Relaxed structures from a DFT study of HF adsorbed on Ru(0001)

They can include metastable forms and reference structures, such as a clean host or a free molecule. Learned potentials proposed many of the starting structures, and made any amorphous part.

A slab (FHRu64), relaxed in rev-vdW-DF2 with the first 32 atoms held:
66
Lattice="10.8425 0 0 -5.4212 9.3898 0 0 0 22.5" pbc="T T F"
Ru 0 1.565 6
Ru 2.711 1.565 6
Ru 5.421 1.565 6
Ru 8.132 1.565 6
Ru -1.355 3.912 6
Ru 1.355 3.912 6
Ru 4.066 3.912 6
Ru 6.777 3.912 6
Ru -2.711 6.26 6
Ru 0 6.26 6
Ru 2.711 6.26 6
Ru 5.421 6.26 6
Ru -4.066 8.607 6
Ru -1.355 8.607 6
Ru 1.355 8.607 6
Ru 4.066 8.607 6
Ru 1.355 0.783 8.138
Ru 4.066 0.783 8.138
Ru 6.777 0.783 8.138
Ru 9.487 0.783 8.138
Ru 0 3.13 8.138
Ru 2.711 3.13 8.138
Ru 5.421 3.13 8.138
Ru 8.132 3.13 8.138
Ru -1.355 5.477 8.138
Ru 1.355 5.477 8.138
Ru 4.066 5.477 8.138
Ru 6.777 5.477 8.138
Ru -2.711 7.825 8.138
Ru 0 7.825 8.138
Ru 2.711 7.825 8.138
Ru 5.421 7.825 8.138
Ru 0.007 1.561 10.269
Ru 2.718 1.561 10.269
Ru 5.428 1.56 10.268
Ru 8.139 1.56 10.268
Ru -1.348 3.909 10.268
Ru 1.362 3.908 10.27
Ru 4.072 3.909 10.268
Ru 6.784 3.908 10.272
Ru -2.703 6.256 10.268
Ru 0.007 6.256 10.27
Ru 2.717 6.256 10.271
Ru 5.427 6.256 10.267
Ru -4.059 8.603 10.269
Ru -1.348 8.603 10.27
Ru 1.362 8.603 10.27
Ru 4.073 8.603 10.27
Ru 1.358 0.781 12.332
Ru 4.069 0.782 12.332
Ru 6.779 0.781 12.333
Ru 9.49 0.782 12.332
Ru 0.002 3.128 12.332
Ru 2.715 3.128 12.332
Ru 5.423 3.127 12.334
Ru 8.136 3.128 12.334
Ru -1.353 5.476 12.333
Ru 1.358 5.476 12.333
Ru 4.069 5.476 12.334
Ru 6.779 5.478 12.334
Ru -2.708 7.822 12.332
Ru 0.003 7.823 12.333
Ru 2.713 7.823 12.333
Ru 5.425 7.822 12.332
H 6.756 3.927 14.584
F 6.713 3.949 15.534

A slab (FHRu64), relaxed in rev-vdW-DF2 with the first 32 atoms held:
66
Lattice="10.8425 0 0 -5.4212 9.3898 0 0 0 22.5" pbc="T T F"
Ru 0 1.565 6
Ru 2.711 1.565 6
Ru 5.421 1.565 6
Ru 8.132 1.565 6
Ru -1.355 3.912 6
Ru 1.355 3.912 6
Ru 4.066 3.912 6
Ru 6.777 3.912 6
Ru -2.711 6.26 6
Ru 0 6.26 6
Ru 2.711 6.26 6
Ru 5.421 6.26 6
Ru -4.066 8.607 6
Ru -1.355 8.607 6
Ru 1.355 8.607 6
Ru 4.066 8.607 6
Ru 1.355 0.783 8.138
Ru 4.066 0.783 8.138
Ru 6.777 0.783 8.138
Ru 9.487 0.783 8.138
Ru 0 3.13 8.138
Ru 2.711 3.13 8.138
Ru 5.421 3.13 8.138
Ru 8.132 3.13 8.138
Ru -1.355 5.477 8.138
Ru 1.355 5.477 8.138
Ru 4.066 5.477 8.138
Ru 6.777 5.477 8.138
Ru -2.711 7.825 8.138
Ru 0 7.825 8.138
Ru 2.711 7.825 8.138
Ru 5.421 7.825 8.138
Ru 0.008 1.562 10.269
Ru 2.717 1.562 10.268
Ru 5.429 1.562 10.268
Ru 8.138 1.563 10.267
Ru -1.348 3.909 10.265
Ru 1.363 3.907 10.27
Ru 4.073 3.909 10.264
Ru 6.784 3.908 10.274
Ru -2.703 6.257 10.273
Ru 0.005 6.256 10.27
Ru 2.719 6.256 10.271
Ru 5.427 6.258 10.273
Ru -4.059 8.603 10.267
Ru -1.349 8.602 10.27
Ru 1.363 8.601 10.267
Ru 4.074 8.602 10.27
Ru 1.358 0.778 12.332
Ru 4.069 0.783 12.331
Ru 6.78 0.785 12.333
Ru 9.49 0.784 12.331
Ru -0.002 3.13 12.333
Ru 2.719 3.13 12.333
Ru 5.421 3.113 12.331
Ru 8.139 3.113 12.331
Ru -1.34 5.475 12.33
Ru 1.358 5.474 12.332
Ru 4.057 5.474 12.33
Ru 6.779 5.483 12.348
Ru -2.702 7.834 12.331
Ru 0.002 7.822 12.332
Ru 2.715 7.822 12.332
Ru 5.42 7.834 12.33
H 6.803 4.249 14.627
F 6.787 5.171 14.874

A slab (FHRu64), relaxed in rev-vdW-DF2 with the first 32 atoms held:
66
Lattice="10.8425 0 0 -5.4212 9.3898 0 0 0 22.5" pbc="T T F"
Ru 0 1.565 6
Ru 2.711 1.565 6
Ru 5.421 1.565 6
Ru 8.132 1.565 6
Ru -1.355 3.912 6
Ru 1.355 3.912 6
Ru 4.066 3.912 6
Ru 6.777 3.912 6
Ru -2.711 6.26 6
Ru 0 6.26 6
Ru 2.711 6.26 6
Ru 5.421 6.26 6
Ru -4.066 8.607 6
Ru -1.355 8.607 6
Ru 1.355 8.607 6
Ru 4.066 8.607 6
Ru 1.355 0.783 8.138
Ru 4.066 0.783 8.138
Ru 6.777 0.783 8.138
Ru 9.487 0.783 8.138
Ru 0 3.13 8.138
Ru 2.711 3.13 8.138
Ru 5.421 3.13 8.138
Ru 8.132 3.13 8.138
Ru -1.355 5.477 8.138
Ru 1.355 5.477 8.138
Ru 4.066 5.477 8.138
Ru 6.777 5.477 8.138
Ru -2.711 7.825 8.138
Ru 0 7.825 8.138
Ru 2.711 7.825 8.138
Ru 5.421 7.825 8.138
Ru 0.006 1.559 10.273
Ru 2.717 1.56 10.265
Ru 5.428 1.56 10.269
Ru 8.14 1.561 10.267
Ru -1.351 3.909 10.273
Ru 1.363 3.909 10.274
Ru 4.071 3.908 10.268
Ru 6.786 3.908 10.27
Ru -2.703 6.255 10.271
Ru 0.006 6.256 10.264
Ru 2.717 6.255 10.268
Ru 5.43 6.257 10.267
Ru -4.06 8.605 10.27
Ru -1.347 8.604 10.27
Ru 1.361 8.603 10.268
Ru 4.074 8.605 10.27
Ru 1.365 0.77 12.33
Ru 4.065 0.784 12.333
Ru 6.781 0.782 12.332
Ru 9.483 0.77 12.331
Ru -0.004 3.125 12.348
Ru 2.728 3.133 12.331
Ru 5.421 3.127 12.332
Ru 8.123 3.127 12.33
Ru -1.357 5.487 12.33
Ru 1.369 5.487 12.331
Ru 4.066 5.474 12.333
Ru 6.781 5.475 12.332
Ru -2.706 7.824 12.332
Ru 0.003 7.818 12.333
Ru 2.711 7.822 12.331
Ru 5.425 7.825 12.332
H 1.038 3.76 14.634
F 0.247 3.282 14.873
